Relaxed structures from a DFT study of a Si vacancy near the interface of pseudomorphic Si0.75Ge0.25 on Si(001)

They can include metastable forms and reference structures, such as a clean host or a free molecule. Learned potentials proposed many of the starting structures, and made any amorphous part.

A periodic cell (Ge30Si209, charge -3, net moment 1 μB), relaxed in r2SCAN:
239
Lattice="12.174 0 0 0 12.174 0 0 0 32.9198" pbc="T T T"
Si 7.916 0.599 0.689
Si 11.564 1.855 0.695
Si 3.038 3.032 0.713
Si 6.68 4.287 0.692
Ge 10.344 5.476 0.717
Si 1.829 6.685 0.712
Si 5.47 7.926 0.709
Ge 9.121 9.136 0.716
Ge 0.629 10.309 0.693
Si 4.269 11.565 0.718
Ge 0.013 0.026 2.094
Si 3.659 1.216 2.086
Ge 7.311 2.444 2.087
Si 10.969 3.634 2.11
Si 2.407 4.851 2.065
Si 6.106 6.109 2.06
Si 9.75 7.311 2.126
Si 1.23 8.48 2.115
Si 4.857 9.739 2.093
Si 8.473 10.979 2.094
Ge 4.249 5.499 3.445
Si 7.91 6.712 3.444
Si 1.864 0.612 3.475
Si 5.469 1.799 3.468
Si 9.164 3.031 3.483
Si 0.603 4.277 3.466
Si 11.58 7.896 3.485
Si 3.04 9.138 3.474
Si 6.672 10.354 3.469
Ge 10.307 11.568 3.506
Si 6.088 0.005 4.848
Si 7.297 8.519 4.8
Si 10.973 9.71 4.841
Si 2.467 10.976 4.836
Si 9.72 1.245 4.902
Ge 1.209 2.437 4.878
Ge 4.869 3.628 4.885
Ge 8.532 4.88 4.862
Si 0.005 6.078 4.865
Si 3.613 7.322 4.851
Si 7.888 0.642 6.234
Si 1.823 6.686 6.236
Ge 5.482 7.888 6.217
Ge 9.135 9.082 6.218
Ge 0.621 10.369 6.238
Si 4.262 11.617 6.215
Si 11.534 1.828 6.283
Si 3.031 3.052 6.295
Si 6.707 4.255 6.274
Si 10.383 5.467 6.262
Si 3.657 1.229 7.633
Si 7.303 2.443 7.633
Si 2.431 4.881 7.635
Si 6.083 6.055 7.637
Si 9.723 7.249 7.634
Si 1.209 8.499 7.6
Ge 4.883 9.787 7.617
Ge 8.538 10.98 7.631
Si 0.001 0.031 7.658
Si 10.956 3.653 7.651
Si 1.837 0.633 9.006
Si 5.478 1.858 8.996
Si 9.121 3.038 9.012
Si 0.614 4.27 9.01
Si 4.267 5.447 9.001
Si 7.906 6.651 8.992
Ge 11.554 7.918 9.02
Ge 3.007 9.144 9.019
Si 6.712 10.358 9.021
Si 10.376 11.581 9.04
Ge 6.119 0.032 10.398
Si 9.731 1.222 10.383
Si 1.255 2.461 10.373
Si 4.869 3.65 10.4
Si 8.487 4.848 10.38
Si 0.023 6.074 10.399
Ge 3.661 7.264 10.426
Ge 7.315 8.504 10.396
Si 10.952 9.767 10.429
Si 2.381 10.988 10.393
Si 7.957 0.628 11.81
Ge 11.591 1.809 11.756
Si 3.048 3.056 11.778
Si 6.688 4.26 11.783
Ge 10.321 5.52 11.764
Si 1.807 6.669 11.805
Si 5.497 7.879 11.816
Si 9.135 9.166 11.801
Si 0.609 10.346 11.786
Ge 4.226 11.578 11.786
Si 1.243 8.516 13.132
Si 3.596 1.237 13.168
Si 7.322 2.45 13.155
Ge 10.961 3.667 13.201
Si 2.444 4.862 13.172
Si 6.095 6.072 13.187
Si 9.719 7.358 13.174
Ge 4.869 9.709 13.213
Si 8.543 10.977 13.184
Si 0.005 12.15 13.167
Si 1.828 0.524 14.539
Ge 5.464 1.821 14.545
Si 7.919 6.717 14.548
Si 10.39 11.507 14.55
Si 9.103 3.057 14.564
Si 0.649 4.26 14.562
Si 4.252 5.499 14.554
Ge 11.562 8.015 14.554
Si 2.985 9.158 14.579
Si 6.732 10.361 14.568
Ge 9.731 1.185 15.919
Ge 1.209 2.38 15.925
Si 4.856 3.684 15.931
Si 8.527 4.889 15.918
Ge 0.041 6.112 15.939
Si 3.641 7.336 15.92
Si 7.386 8.553 15.933
Si 6.011 12.125 15.95
Si 11.285 9.899 16.031
Si 2.114 10.85 15.973
Si 9.295 9.179 17.229
Si 4.088 11.511 17.218
Si 7.858 0.567 17.294
Si 3.046 3.069 17.304
Si 6.697 4.275 17.276
Si 10.355 5.449 17.299
Si 5.503 7.947 17.256
Si 11.595 1.669 17.359
Si 1.824 6.857 17.358
Si 3.622 1.193 18.624
Si 7.293 2.426 18.63
Si 10.973 3.584 18.629
Si 2.418 4.933 18.631
Si 6.088 6.11 18.628
Si 9.777 7.323 18.627
Si 1.122 8.82 18.572
Si 4.826 9.752 18.625
Si 8.545 10.928 18.64
Si 0.082 11.867 18.566
Si 1.78 0.572 19.968
Si 5.46 1.81 19.98
Si 9.132 3.026 19.991
Si 0.608 4.26 19.992
Si 4.258 5.491 19.993
Si 7.93 6.712 19.975
Si 11.614 7.936 19.978
Si 2.993 9.128 19.978
Si 6.684 10.34 19.969
Si 10.389 11.554 19.979
Si 9.746 1.196 21.345
Si 1.219 2.417 21.334
Si 4.863 3.648 21.34
Si 8.525 4.87 21.335
Si 12.17 6.094 21.343
Si 3.642 7.319 21.349
Si 7.294 8.523 21.348
Si 6.092 12.166 21.345
Si 10.943 9.727 21.359
Si 2.448 10.96 21.357
Si 7.917 0.602 22.708
Si 11.566 1.825 22.705
Si 3.037 3.039 22.704
Si 6.696 4.257 22.698
Si 10.349 5.475 22.706
Si 1.823 6.691 22.71
Si 5.472 7.908 22.711
Si 9.121 9.127 22.718
Si 0.608 10.346 22.706
Si 4.267 11.566 22.716
Si 3.656 1.219 24.073
Si 7.304 2.431 24.067
Si 10.954 3.648 24.071
Si 2.433 4.866 24.071
Si 6.087 6.081 24.07
Si 9.732 7.297 24.074
Si 1.215 8.521 24.071
Si 4.873 9.737 24.075
Si 8.517 10.953 24.079
Si 0 12.172 24.07
Si 1.826 0.61 25.433
Si 5.479 1.828 25.436
Si 9.129 3.038 25.434
Si 0.607 4.26 25.434
Si 4.26 5.474 25.432
Si 7.912 6.686 25.439
Si 11.562 7.91 25.433
Si 3.043 9.13 25.433
Si 6.694 10.345 25.442
Si 10.348 11.565 25.437
Si 6.084 -0.001 26.8
Si 9.737 1.215 26.801
Si 1.217 2.435 26.798
Si 4.869 3.651 26.799
Si 8.52 4.86 26.801
Si 12.172 6.085 26.798
Si 3.653 7.303 26.793
Si 7.306 8.515 26.799
Si 10.956 9.737 26.798
Si 2.435 10.958 26.795
Si 7.909 0.606 28.163
Si 11.566 1.828 28.163
Si 3.044 3.045 28.162
Si 6.692 4.255 28.165
Si 10.346 5.471 28.161
Si 1.827 6.697 28.158
Si 5.478 7.908 28.157
Si 9.131 9.129 28.163
Si 0.61 10.348 28.158
Si 4.258 11.567 28.163
Si 0.004 0 29.522
Si 3.651 1.22 29.529
Si 7.299 2.429 29.529
Si 10.957 3.651 29.533
Si 2.436 4.872 29.523
Si 6.079 6.082 29.524
Si 9.734 7.298 29.521
Si 1.221 8.523 29.523
Si 4.872 9.735 29.517
Si 8.52 10.957 29.527
Si 1.827 0.609 30.891
Si 5.474 1.826 30.9
Si 9.125 3.039 30.891
Si 0.616 4.264 30.89
Si 4.256 5.479 30.896
Si 7.903 6.696 30.882
Si 11.564 7.907 30.875
Si 3.053 9.125 30.886
Si 6.691 10.349 30.886
Si 10.351 11.572 30.883
Si 8.495 4.866 32.238
Si 0.019 6.096 32.245
Si 7.275 8.514 32.242
Si 10.954 9.734 32.219
Si 2.473 10.96 32.24
Si 9.743 1.218 32.258
Si 1.22 2.437 32.255
Si 4.857 3.652 32.264
Si 3.65 7.304 32.267
Si 6.086 12.17 32.259

A periodic cell (Ge30Si209, charge -3, net moment 1 μB), relaxed in r2SCAN:
239
Lattice="12.174 0 0 0 12.174 0 0 0 32.9198" pbc="T T T"
Si 7.915 0.597 0.689
Si 11.562 1.853 0.693
Si 3.037 3.03 0.711
Si 6.68 4.285 0.691
Ge 10.344 5.473 0.717
Si 1.83 6.682 0.712
Si 5.472 7.924 0.709
Ge 9.123 9.134 0.715
Ge 0.629 10.307 0.692
Si 4.269 11.563 0.717
Ge 0.013 0.022 2.094
Si 3.66 1.211 2.087
Ge 7.312 2.439 2.089
Si 10.971 3.628 2.114
Si 2.409 4.845 2.069
Si 6.108 6.104 2.062
Si 9.751 7.305 2.129
Si 1.231 8.474 2.117
Si 4.857 9.733 2.095
Si 8.473 10.973 2.096
Si 1.869 0.596 3.478
Si 5.473 1.784 3.472
Si 9.168 3.017 3.489
Si 0.61 4.261 3.472
Ge 4.254 5.482 3.452
Si 7.915 6.697 3.451
Si 11.585 7.88 3.49
Si 3.044 9.121 3.481
Si 6.675 10.337 3.474
Ge 10.311 11.555 3.509
Si 7.299 8.498 4.811
Si 10.977 9.693 4.845
Si 2.47 10.958 4.841
Si 9.727 1.229 4.909
Ge 1.22 2.417 4.887
Ge 4.878 3.609 4.897
Ge 8.538 4.862 4.873
Si 0.011 6.059 4.874
Si 3.616 7.301 4.862
Si 6.092 12.16 4.855
Si 7.896 0.615 6.242
Ge 5.486 7.856 6.234
Ge 9.142 9.056 6.225
Ge 0.628 10.341 6.245
Si 4.268 11.59 6.223
Si 11.545 1.801 6.291
Si 3.044 3.02 6.312
Si 6.718 4.227 6.29
Si 10.393 5.438 6.276
Si 1.831 6.653 6.252
Si 7.318 2.409 7.648
Si 9.732 7.222 7.642
Si 1.217 8.469 7.61
Ge 4.887 9.76 7.629
Ge 8.547 10.951 7.64
Si 0.009 0.001 7.667
Si 3.672 1.193 7.654
Si 10.971 3.619 7.667
Si 2.437 4.843 7.657
Si 6.084 6.019 7.66
Si 1.845 0.592 9.021
Si 5.5 1.813 9.02
Si 9.144 2.987 9.03
Si 0.625 4.222 9.042
Si 4.269 5.396 9.033
Si 7.917 6.617 9.001
Ge 11.566 7.88 9.033
Ge 3.014 9.106 9.033
Si 6.72 10.326 9.031
Si 10.389 11.54 9.053
Si 9.756 1.168 10.414
Si 1.261 2.401 10.409
Si 4.87 3.586 10.436
Si 8.499 4.803 10.376
Si 0.036 6.037 10.418
Ge 3.665 7.226 10.445
Ge 7.328 8.473 10.401
Si 10.97 9.728 10.445
Si 2.389 10.949 10.41
Ge 6.15 12.164 10.431
Ge 11.612 1.724 11.814
Si 3.047 2.973 11.83
Si 6.709 4.209 11.782
Ge 10.329 5.461 11.766
Si 1.815 6.631 11.836
Si 5.515 7.838 11.817
Si 9.15 9.124 11.81
Si 0.625 10.295 11.814
Ge 4.236 11.545 11.795
Si 7.999 0.567 11.857
Si 3.589 1.144 13.247
Si 7.344 2.409 13.165
Ge 10.97 3.609 13.207
Si 2.451 4.808 13.185
Si 6.107 6.02 13.176
Si 9.709 7.298 13.16
Si 1.251 8.48 13.178
Ge 4.897 9.679 13.197
Si 8.61 10.91 13.248
Si 0.039 12.057 13.255
Si 4.273 5.449 14.541
Si 7.914 6.669 14.546
Ge 11.541 7.906 14.547
Ge 5.485 1.799 14.551
Si 9.121 3.01 14.582
Si 0.656 4.186 14.564
Si 3.05 9.093 14.582
Si 6.746 10.331 14.566
Si 1.837 0.397 14.683
Si 10.459 11.402 14.68
Si 4.872 3.66 15.933
Si 8.533 4.853 15.926
Ge 0.052 6.031 15.934
Si 3.639 7.262 15.905
Si 7.308 8.498 15.917
Si 6.103 12.132 15.939
Ge 9.776 1.147 15.951
Ge 1.239 2.335 15.957
Si 2.356 10.713 16.148
Si 11.155 9.623 16.172
Si 7.9 0.571 17.315
Si 3.046 3.124 17.313
Si 6.696 4.274 17.283
Si 10.353 5.427 17.302
Si 1.761 6.999 17.296
Si 5.455 7.936 17.261
Si 9.139 9.089 17.264
Si 4.253 11.564 17.263
Si 11.624 1.647 17.386
Si 0.921 9.431 17.976
Si 3.636 1.244 18.634
Si 7.3 2.435 18.638
Si 10.979 3.574 18.645
Si 2.381 5.04 18.586
Si 6.069 6.115 18.628
Si 9.74 7.29 18.652
Si 4.861 9.771 18.651
Si 8.544 10.924 18.654
Si 0.102 11.874 18.669
Si 11.64 8.135 19.766
Si 2.849 9.274 19.772
Si 1.8 0.647 20.002
Si 5.46 1.854 19.992
Si 9.124 3.055 20
Si 0.601 4.34 19.968
Si 4.215 5.549 19.97
Si 7.895 6.714 19.99
Si 6.697 10.361 19.995
Si 10.363 11.587 20.012
Si 12.168 6.255 21.209
Si 3.552 7.446 21.216
Si 1.211 2.503 21.328
Si 4.844 3.707 21.327
Si 8.511 4.897 21.343
Si 10.926 9.745 21.34
Si 2.449 10.998 21.334
Si 6.081 0.024 21.351
Si 9.726 1.237 21.356
Si 7.288 8.542 21.357
Si 10.369 5.566 22.634
Si 1.801 6.763 22.642
Si 5.402 7.966 22.642
Si 7.901 0.638 22.715
Si 11.562 1.875 22.692
Si 3.031 3.09 22.701
Si 6.675 4.297 22.696
Si 9.114 9.155 22.717
Si 0.597 10.385 22.676
Si 4.253 11.599 22.713
Si 12.167 0.036 24.049
Si 10.955 3.724 24.022
Si 2.415 4.935 24.029
Si 6.042 6.14 24.027
Si 1.202 8.563 24.046
Si 3.644 1.259 24.062
Si 7.285 2.472 24.064
Si 9.726 7.331 24.062
Si 4.858 9.77 24.062
Si 8.508 10.984 24.074
Si 1.815 0.643 25.42
Si 5.465 1.859 25.431
Si 9.128 3.093 25.399
Si 0.601 4.307 25.405
Si 4.239 5.516 25.409
Si 7.884 6.724 25.403
Si 11.556 7.944 25.419
Si 3.028 9.161 25.419
Si 6.682 10.37 25.431
Si 10.344 11.601 25.421
Si 6.073 0.025 26.789
Si 9.733 1.26 26.774
Si 1.207 2.474 26.775
Si 4.852 3.688 26.781
Si 8.498 4.899 26.775
Si 12.163 6.119 26.785
Si 3.64 7.335 26.783
Si 7.297 8.543 26.787
Si 10.95 9.769 26.785
Si 2.425 10.987 26.784
Si 7.907 0.635 28.142
Si 11.559 1.857 28.145
Si 3.033 3.07 28.148
Si 6.681 4.28 28.149
Si 10.331 5.499 28.141
Si 5.471 7.929 28.147
Si 0.604 10.371 28.15
Si 1.819 6.719 28.151
Si 9.126 9.152 28.15
Si 4.249 11.587 28.155
Si 12.171 0.025 29.51
Si 3.643 1.241 29.518
Si 7.29 2.45 29.515
Si 10.945 3.675 29.519
Si 2.428 4.892 29.516
Si 6.073 6.101 29.516
Si 9.728 7.319 29.512
Si 1.215 8.544 29.517
Si 4.866 9.753 29.51
Si 8.517 10.981 29.513
Si 1.822 0.621 30.884
Si 5.469 1.837 30.891
Si 9.118 3.051 30.881
Si 0.608 4.276 30.881
Si 4.252 5.489 30.891
Si 7.9 6.707 30.875
Si 11.561 7.917 30.87
Si 3.05 9.135 30.882
Si 6.69 10.362 30.877
Si 10.349 11.585 30.875
Si 1.214 2.446 32.25
Si 8.492 4.874 32.234
Si 0.016 6.104 32.243
Si 7.274 8.524 32.237
Si 10.951 9.744 32.214
Si 2.47 10.969 32.236
Si 6.083 0.004 32.254
Si 9.738 1.226 32.253
Si 4.854 3.659 32.26
Si 3.647 7.311 32.264

A periodic cell (Ge30Si209, charge -3, net moment 1 μB), relaxed in r2SCAN:
239
Lattice="12.174 0 0 0 12.174 0 0 0 32.9198" pbc="T T T"
Si 7.914 0.598 0.69
Si 11.563 1.855 0.695
Si 3.039 3.032 0.713
Si 6.679 4.287 0.692
Ge 10.342 5.475 0.717
Si 1.829 6.685 0.712
Si 5.471 7.926 0.709
Ge 9.12 9.135 0.716
Ge 0.628 10.309 0.693
Si 4.269 11.565 0.718
Ge 0.013 0.026 2.095
Si 3.66 1.216 2.088
Ge 7.31 2.443 2.09
Si 10.968 3.633 2.112
Si 2.407 4.85 2.068
Si 6.105 6.108 2.063
Si 9.748 7.31 2.128
Si 1.23 8.48 2.116
Si 4.857 9.739 2.096
Si 8.472 10.979 2.096
Si 1.865 0.611 3.479
Si 5.469 1.799 3.474
Si 9.163 3.032 3.489
Si 0.602 4.277 3.469
Ge 4.249 5.497 3.451
Si 7.909 6.711 3.45
Si 11.579 7.896 3.488
Si 3.04 9.136 3.478
Si 6.671 10.354 3.476
Ge 10.306 11.57 3.51
Si 7.295 8.517 4.809
Si 10.972 9.711 4.845
Si 2.467 10.975 4.841
Si 6.089 0.006 4.858
Si 9.721 1.246 4.91
Ge 1.21 2.437 4.883
Ge 4.87 3.627 4.896
Ge 8.531 4.879 4.871
Si 0.004 6.078 4.871
Si 3.612 7.32 4.859
Si 7.89 0.645 6.247
Si 1.821 6.684 6.245
Ge 5.479 7.884 6.23
Ge 9.134 9.084 6.225
Ge 0.62 10.369 6.242
Si 4.263 11.615 6.223
Si 11.535 1.829 6.291
Si 3.03 3.05 6.305
Si 6.707 4.255 6.289
Si 10.383 5.468 6.273
Si 3.656 1.226 7.643
Si 2.426 4.879 7.648
Si 9.723 7.252 7.644
Si 1.208 8.5 7.607
Ge 4.883 9.786 7.63
Ge 8.539 10.98 7.643
Si 0.001 0.03 7.665
Si 7.309 2.444 7.652
Si 10.96 3.654 7.664
Si 6.077 6.052 7.657
Si 1.835 0.629 9.018
Si 5.477 1.854 9.008
Si 9.134 3.039 9.034
Si 0.613 4.269 9.033
Si 4.254 5.444 9.022
Si 7.906 6.654 9.004
Ge 11.556 7.92 9.031
Ge 3.003 9.146 9.03
Si 6.712 10.357 9.037
Si 10.38 11.578 9.052
Ge 6.114 0.03 10.414
Si 9.74 1.216 10.402
Si 1.251 2.451 10.392
Si 4.856 3.638 10.417
Si 8.5 4.86 10.394
Si 0.027 6.082 10.418
Ge 3.652 7.27 10.444
Ge 7.322 8.505 10.415
Si 10.959 9.767 10.445
Si 2.375 10.986 10.409
Si 7.958 0.625 11.819
Ge 11.599 1.789 11.791
Si 3.038 3.03 11.809
Si 6.688 4.26 11.771
Ge 10.329 5.545 11.794
Si 1.8 6.684 11.837
Si 5.497 7.88 11.823
Si 9.147 9.167 11.821
Si 0.609 10.344 11.815
Ge 4.216 11.576 11.804
Si 7.31 2.455 13.144
Si 3.566 1.202 13.222
Ge 10.959 3.667 13.202
Si 2.445 4.86 13.174
Si 6.108 6.066 13.176
Si 9.753 7.39 13.228
Si 1.237 8.532 13.187
Ge 4.87 9.707 13.223
Si 8.548 10.979 13.197
Si 0.007 12.127 13.225
Ge 5.465 1.814 14.542
Si 9.08 3.086 14.547
Si 4.275 5.471 14.538
Si 7.921 6.724 14.545
Si 1.815 0.456 14.643
Si 0.647 4.262 14.556
Si 3.012 9.13 14.615
Si 6.734 10.36 14.564
Si 10.366 11.526 14.597
Ge 11.574 8.098 14.667
Ge 9.705 1.239 15.906
Ge 1.205 2.388 15.931
Si 4.866 3.67 15.929
Si 8.518 4.904 15.916
Ge 0.043 6.11 15.943
Si 3.669 7.283 15.91
Si 7.348 8.544 15.924
Si 6.058 12.137 15.94
Si 2.25 10.777 16.119
Si 11.171 9.993 16.21
Si 4.199 11.508 17.25
Si 7.868 0.59 17.299
Si 11.539 1.786 17.338
Si 3.063 3.032 17.298
Si 6.697 4.275 17.275
Si 10.34 5.486 17.293
Si 1.88 6.74 17.338
Si 5.5 7.925 17.261
Si 9.194 9.184 17.259
Si 1.252 8.748 18.401
Si 12.115 11.934 18.391
Si 3.628 1.17 18.623
Si 7.282 2.434 18.635
Si 10.945 3.651 18.638
Si 2.448 4.867 18.64
Si 6.099 6.102 18.633
Si 9.768 7.346 18.625
Si 4.867 9.731 18.641
Si 8.504 10.948 18.657
Si 1.718 0.522 19.859
Si 11.668 7.984 19.873
Si 3.006 9.108 19.938
Si 10.371 11.575 19.943
Si 5.451 1.81 19.986
Si 9.119 3.039 19.994
Si 0.608 4.26 19.987
Si 4.272 5.478 19.997
Si 7.937 6.712 19.982
Si 6.684 10.341 20
Si 9.738 1.201 21.333
Si 1.203 2.376 21.28
Si 4.865 3.643 21.348
Si 8.522 4.876 21.344
Si 0.011 6.135 21.292
Si 3.648 7.315 21.333
Si 10.967 9.738 21.299
Si 2.421 10.95 21.295
Si 7.306 8.52 21.356
Si 6.079 12.17 21.353
Si 7.914 0.604 22.703
Si 11.565 1.821 22.686
Si 3.017 3.02 22.673
Si 6.695 4.257 22.706
Si 10.367 5.495 22.676
Si 1.824 6.697 22.69
Si 5.473 7.909 22.704
Si 9.152 9.13 22.688
Si 0.607 10.346 22.679
Si 4.234 11.564 22.685
Si 10.964 3.657 24.043
Si 2.423 4.857 24.042
Si 3.643 1.214 24.056
Si 7.305 2.429 24.066
Si 6.083 6.084 24.067
Si 9.743 7.303 24.057
Si 1.214 8.524 24.053
Si 4.861 9.742 24.054
Si 8.528 10.95 24.059
Si -0.001 12.168 24.052
Si 1.82 0.608 25.423
Si 5.472 1.823 25.421
Si 9.138 3.044 25.416
Si 0.607 4.26 25.422
Si 4.25 5.468 25.414
Si 7.917 6.691 25.423
Si 11.567 7.913 25.424
Si 3.039 9.13 25.421
Si 6.693 10.345 25.416
Si 10.351 11.565 25.424
Si 9.742 1.219 26.787
Si 1.215 2.435 26.788
Si 4.864 3.648 26.785
Si 8.522 4.863 26.787
Si 12.172 6.085 26.788
Si 3.647 7.299 26.779
Si 7.304 8.519 26.783
Si 10.957 9.738 26.789
Si 2.433 10.957 26.787
Si 6.085 12.17 26.784
Si 7.91 0.609 28.148
Si 6.691 4.255 28.149
Si 5.476 7.905 28.143
Si 11.566 1.829 28.156
Si 3.042 3.043 28.154
Si 10.346 5.473 28.152
Si 1.826 6.696 28.151
Si 9.128 9.131 28.152
Si 0.61 10.348 28.153
Si 4.259 11.565 28.152
Si 0.004 0.001 29.518
Si 3.652 1.218 29.521
Si 7.298 2.43 29.519
Si 10.956 3.652 29.527
Si 2.435 4.871 29.517
Si 6.078 6.081 29.513
Si 9.732 7.3 29.513
Si 1.22 8.523 29.518
Si 4.87 9.732 29.508
Si 8.52 10.959 29.518
Si 1.828 0.609 30.887
Si 5.474 1.826 30.893
Si 9.123 3.039 30.885
Si 0.615 4.264 30.886
Si 4.256 5.479 30.89
Si 7.901 6.696 30.875
Si 11.562 7.907 30.871
Si 3.053 9.124 30.882
Si 6.69 10.348 30.878
Si 10.35 11.573 30.879
Si 8.493 4.866 32.235
Si 0.018 6.096 32.243
Si 7.274 8.515 32.237
Si 10.952 9.735 32.217
Si 2.473 10.96 32.238
Si 9.741 1.218 32.256
Si 1.219 2.437 32.253
Si 4.857 3.652 32.26
Si 3.65 7.303 32.264
Si 6.085 12.169 32.255

A periodic cell (Ge30Si209, charge -2), relaxed in r2SCAN:
239
Lattice="12.174 0 0 0 12.174 0 0 0 32.9198" pbc="T T T"
Si 7.911 0.596 0.689
Si 11.561 1.85 0.695
Si 3.035 3.031 0.713
Si 6.677 4.284 0.692
Ge 10.34 5.471 0.717
Si 1.826 6.683 0.711
Si 5.466 7.924 0.709
Ge 9.117 9.132 0.714
Ge 0.625 10.307 0.694
Si 4.266 11.564 0.717
Ge 0.019 0.026 2.097
Si 3.665 1.217 2.089
Ge 7.315 2.443 2.09
Si 10.975 3.632 2.113
Si 2.412 4.852 2.07
Si 6.109 6.109 2.062
Si 9.754 7.309 2.125
Si 1.236 8.481 2.115
Si 4.863 9.741 2.095
Si 8.478 10.979 2.093
Si 7.917 6.712 3.448
Si 1.873 0.611 3.482
Si 5.478 1.801 3.476
Si 9.171 3.03 3.487
Si 0.613 4.274 3.474
Ge 4.256 5.5 3.453
Si 11.587 7.895 3.486
Si 3.049 9.139 3.478
Si 6.68 10.357 3.474
Ge 10.313 11.568 3.508
Si 7.311 8.522 4.806
Si 10.988 9.712 4.845
Si 2.485 10.978 4.846
Si 6.106 0.01 4.86
Si 9.735 1.246 4.909
Ge 1.229 2.437 4.891
Ge 4.886 3.633 4.896
Ge 8.548 4.882 4.867
Si 0.019 6.081 4.87
Si 3.63 7.327 4.859
Si 1.84 6.69 6.241
Ge 5.501 7.894 6.23
Ge 9.151 9.086 6.222
Ge 0.637 10.37 6.243
Si 4.286 11.618 6.229
Si 7.908 0.65 6.251
Si 11.552 1.828 6.291
Si 3.055 3.05 6.311
Si 6.727 4.261 6.285
Si 10.398 5.47 6.271
Si 2.453 4.888 7.642
Si 9.748 7.258 7.642
Si 1.233 8.504 7.609
Ge 4.914 9.794 7.638
Ge 8.565 10.983 7.64
Si 0.026 0.033 7.668
Si 3.695 1.229 7.657
Si 7.333 2.456 7.654
Si 10.978 3.656 7.66
Si 6.115 6.066 7.652
Si 1.866 0.633 9.018
Si 5.524 1.851 9.031
Si 9.152 3.056 9.04
Si 0.635 4.276 9.018
Si 4.292 5.456 9.004
Si 7.939 6.668 9.015
Ge 11.579 7.927 9.031
Ge 3.032 9.149 9.03
Si 6.751 10.36 9.046
Si 10.403 11.582 9.052
Ge 6.187 0.025 10.445
Si 9.756 1.223 10.393
Si 1.28 2.466 10.375
Si 4.902 3.663 10.404
Si 8.538 4.882 10.414
Si 0.05 6.082 10.408
Ge 3.696 7.272 10.434
Ge 7.375 8.521 10.438
Si 10.989 9.775 10.449
Si 2.41 10.991 10.411
Ge 11.614 1.809 11.754
Si 3.076 3.066 11.771
Si 6.721 4.278 11.783
Ge 10.368 5.579 11.82
Si 1.836 6.68 11.804
Si 5.537 7.885 11.822
Si 0.642 10.35 11.811
Ge 4.267 11.576 11.796
Si 8.041 0.603 11.88
Si 9.202 9.185 11.864
Si 7.346 2.461 13.143
Si 1.259 8.506 13.148
Si 3.634 1.25 13.158
Ge 10.977 3.668 13.187
Si 2.472 4.871 13.164
Si 6.151 6.09 13.198
Ge 4.942 9.717 13.227
Si 0.011 12.158 13.183
Si 9.838 7.432 13.286
Si 8.703 10.977 13.315
Si 1.847 0.556 14.503
Ge 5.492 1.828 14.533
Si 9.102 3.092 14.547
Si 0.663 4.254 14.534
Si 4.291 5.498 14.54
Si 3.039 9.127 14.546
Si 7.975 6.76 14.568
Si 6.809 10.365 14.588
Ge 11.667 8.191 14.755
Si 10.586 11.466 14.766
Ge 9.693 1.216 15.887
Ge 1.198 2.387 15.908
Si 4.865 3.678 15.92
Si 8.528 4.908 15.917
Ge 0.043 6.094 15.898
Si 3.688 7.321 15.914
Si 2.136 10.846 15.877
Si 6.008 12.121 15.929
Si 7.495 8.592 15.977
Si 11.901 10.129 16.657
Si 5.555 7.949 17.247
Si 4.074 11.49 17.194
Si 7.837 0.57 17.289
Si 11.503 1.823 17.317
Si 3.046 3.035 17.279
Si 6.693 4.276 17.269
Si 10.345 5.496 17.29
Si 1.863 6.71 17.311
Si 9.432 9.242 17.301
Si 1.005 8.611 18.416
Si 12.015 11.991 18.426
Si 3.588 1.16 18.592
Si 7.26 2.422 18.622
Si 10.92 3.664 18.643
Si 2.422 4.856 18.636
Si 6.066 6.099 18.625
Si 9.713 7.325 18.643
Si 4.786 9.728 18.595
Si 8.47 10.921 18.648
Si 1.69 0.508 19.847
Si 2.881 9.122 19.854
Si 5.417 1.797 19.964
Si 9.087 3.032 19.99
Si 0.581 4.25 19.989
Si 4.236 5.473 19.986
Si 7.886 6.692 19.986
Si 11.559 7.884 19.973
Si 6.614 10.335 19.968
Si 10.292 11.569 19.979
Si 1.158 2.36 21.271
Si 4.829 3.63 21.333
Si 8.479 4.86 21.347
Si 3.565 7.326 21.279
Si 7.248 8.517 21.335
Si 10.915 9.722 21.318
Si 2.37 10.933 21.279
Si 6.039 12.161 21.338
Si 9.698 1.207 21.352
Si 12.146 6.074 21.353
Si 7.868 0.596 22.702
Si 11.53 1.814 22.696
Si 2.982 3.001 22.658
Si 6.653 4.24 22.702
Si 10.313 5.463 22.703
Si 1.795 6.684 22.7
Si 5.404 7.909 22.667
Si 9.09 9.122 22.688
Si 0.565 10.334 22.681
Si 4.194 11.55 22.668
Si 3.607 1.2 24.046
Si 2.397 4.839 24.039
Si 6.032 6.082 24.04
Si 4.822 9.733 24.043
Si 7.268 2.419 24.068
Si 10.927 3.64 24.064
Si 9.7 7.296 24.056
Si 1.182 8.515 24.055
Si 8.487 10.944 24.061
Si 12.141 12.159 24.056
Si 1.79 0.6 25.422
Si 5.436 1.809 25.417
Si 9.1 3.027 25.425
Si 0.58 4.253 25.423
Si 4.221 5.454 25.41
Si 7.869 6.685 25.409
Si 11.53 7.905 25.42
Si 3.008 9.123 25.419
Si 6.654 10.335 25.413
Si 10.316 11.556 25.424
Si 9.714 1.208 26.794
Si 1.192 2.429 26.789
Si 4.841 3.638 26.783
Si 8.489 4.86 26.78
Si 12.147 6.082 26.787
Si 3.621 7.29 26.774
Si 7.274 8.511 26.779
Si 10.93 9.732 26.788
Si 2.409 10.951 26.787
Si 6.055 12.161 26.783
Si 7.883 0.598 28.15
Si 6.668 4.247 28.149
Si 10.319 5.468 28.146
Si 1.803 6.691 28.149
Si 5.451 7.897 28.14
Si 9.103 9.123 28.148
Si 11.544 1.822 28.157
Si 3.022 3.037 28.153
Si 0.587 10.342 28.151
Si 4.235 11.557 28.155
Si 3.637 1.214 29.521
Si 7.282 2.424 29.519
Si 10.938 3.65 29.523
Si 2.42 4.868 29.515
Si 6.062 6.076 29.512
Si 9.716 7.295 29.51
Si 1.205 8.52 29.517
Si 4.854 9.725 29.507
Si 8.503 10.951 29.517
Si 12.163 12.17 29.517
Si 1.815 0.604 30.887
Si 5.461 1.822 30.894
Si 9.111 3.033 30.883
Si 0.601 4.261 30.883
Si 4.243 5.475 30.89
Si 7.888 6.689 30.873
Si 11.549 7.903 30.869
Si 3.04 9.12 30.882
Si 6.676 10.341 30.878
Si 10.337 11.567 30.877
Si 8.489 4.863 32.235
Si 0.012 6.095 32.243
Si 7.269 8.511 32.238
Si 10.947 9.732 32.218
Si 2.467 10.958 32.239
Si 9.737 1.215 32.256
Si 1.214 2.436 32.252
Si 4.851 3.651 32.261
Si 3.644 7.301 32.264
Si 6.08 12.167 32.254
